Relaxed crystal structures

KFeBr3 (Pnma), relaxed in r2SCAN+rVV10:
{"group": "Pnma", "cell": {"a": 9.118, "b": 4.015, "c": 14.697}, "sites": [["K", "4c", 0.0632, 0.25, 0.172], ["Fe", "4c", 0.3372, 0.25, 0.9475], ["Br", "4c", 0.2226, 0.25, 0.7929], ["Br", "4c", 0.3258, 0.25, 0.5064], ["Br", "4c", 0.477, 0.25, 0.1016]]}

Cr2S2Cl (Pnma), relaxed in r2SCAN+rVV10:
{"group": "Pnma", "cell": {"a": 9.81, "b": 3.518, "c": 10.683}, "sites": [["Cr", "4c", 0.8759, 0.25, 0.2531], ["Cr", "4c", 0.8725, 0.25, 0.5817], ["S", "4c", 0.1269, 0.25, 0.2657], ["S", "4c", 0.1157, 0.25, 0.5823], ["Cl", "4c", 0.1255, 0.25, 0.914]]}

Cr2S3 (Pnma), relaxed in r2SCAN+rVV10:
{"group": "Pnma", "cell": {"a": 9.545, "b": 3.448, "c": 10.785}, "sites": [["Cr", "4c", 0.8734, 0.25, 0.2458], ["Cr", "4c", 0.8706, 0.25, 0.5758], ["S", "4c", 0.1236, 0.25, 0.2748], ["S", "4c", 0.1268, 0.25, 0.5855], ["S", "4c", 0.1247, 0.25, 0.9009]]}

FeCrS3 (Pnma), relaxed in r2SCAN+rVV10:
{"group": "Pnma", "cell": {"a": 7.022, "b": 3.51, "c": 14.778}, "sites": [["Fe", "4c", 0.3844, 0.25, 0.8356], ["Cr", "4c", 0.1307, 0.25, 0.0837], ["S", "4c", 0.6436, 0.25, 0.9229], ["S", "4c", 0.1065, 0.25, 0.9224], ["S", "4c", 0.1271, 0.25, 0.247]]}

MnCrSe2Br (Pnma), relaxed in r2SCAN+rVV10:
{"group": "Pnma", "cell": {"a": 10.443, "b": 3.716, "c": 11.309}, "sites": [["Mn", "4c", 0.8711, 0.25, 0.2468], ["Cr", "4c", 0.8752, 0.25, 0.582], ["Se", "4c", 0.122, 0.25, 0.2663], ["Se", "4c", 0.1162, 0.25, 0.5781], ["Br", "4c", 0.1287, 0.25, 0.9225]]}

MnCrTe2I (Pnma), relaxed in r2SCAN+rVV10:
{"group": "Pnma", "cell": {"a": 11.276, "b": 4.028, "c": 12.203}, "sites": [["Mn", "4c", 0.8733, 0.25, 0.2477], ["Cr", "4c", 0.8741, 0.25, 0.5809], ["Te", "4c", 0.1237, 0.25, 0.2655], ["Te", "4c", 0.116, 0.25, 0.579], ["I", "4c", 0.1271, 0.25, 0.9213]]}

MnCrTeSeI (Pnma), relaxed in r2SCAN+rVV10:
{"group": "Pnma", "cell": {"a": 11.274, "b": 3.873, "c": 11.708}, "sites": [["Mn", "4c", 0.8693, 0.25, 0.2584], ["Cr", "4c", 0.8818, 0.25, 0.5756], ["Te", "4c", 0.1203, 0.25, 0.2605], ["Se", "4c", 0.1071, 0.25, 0.5778], ["I", "4c", 0.136, 0.25, 0.9251]]}

MnCrTe2Br (Pnma), relaxed in r2SCAN+rVV10:
{"group": "Pnma", "cell": {"a": 11.126, "b": 3.963, "c": 11.918}, "sites": [["Mn", "4c", 0.8738, 0.25, 0.2382], ["Cr", "4c", 0.8719, 0.25, 0.5829], ["Te", "4c", 0.1237, 0.25, 0.258], ["Te", "4c", 0.117, 0.25, 0.5802], ["Br", "4c", 0.1354, 0.25, 0.9163]]}

MnCrTeSeI (Pnma), relaxed in r2SCAN+rVV10:
{"group": "Pnma", "cell": {"a": 10.075, "b": 3.95, "c": 13.082}, "sites": [["Mn", "4c", 0.8702, 0.25, 0.2602], ["Cr", "4c", 0.8665, 0.25, 0.58], ["Se", "4c", 0.1231, 0.25, 0.2941], ["Te", "4c", 0.138, 0.25, 0.5716], ["I", "4c", 0.0933, 0.25, 0.8964]]}

MnCrTe2I (Pnma), relaxed in r2SCAN+rVV10:
{"group": "Pnma", "cell": {"a": 11.425, "b": 3.935, "c": 12.145}, "sites": [["Cr", "4c", 0.8778, 0.25, 0.2515], ["Mn", "4c", 0.8772, 0.25, 0.5931], ["Te", "4c", 0.1276, 0.25, 0.2485], ["Te", "4c", 0.1206, 0.25, 0.5879], ["I", "4c", 0.1247, 0.25, 0.9127]]}
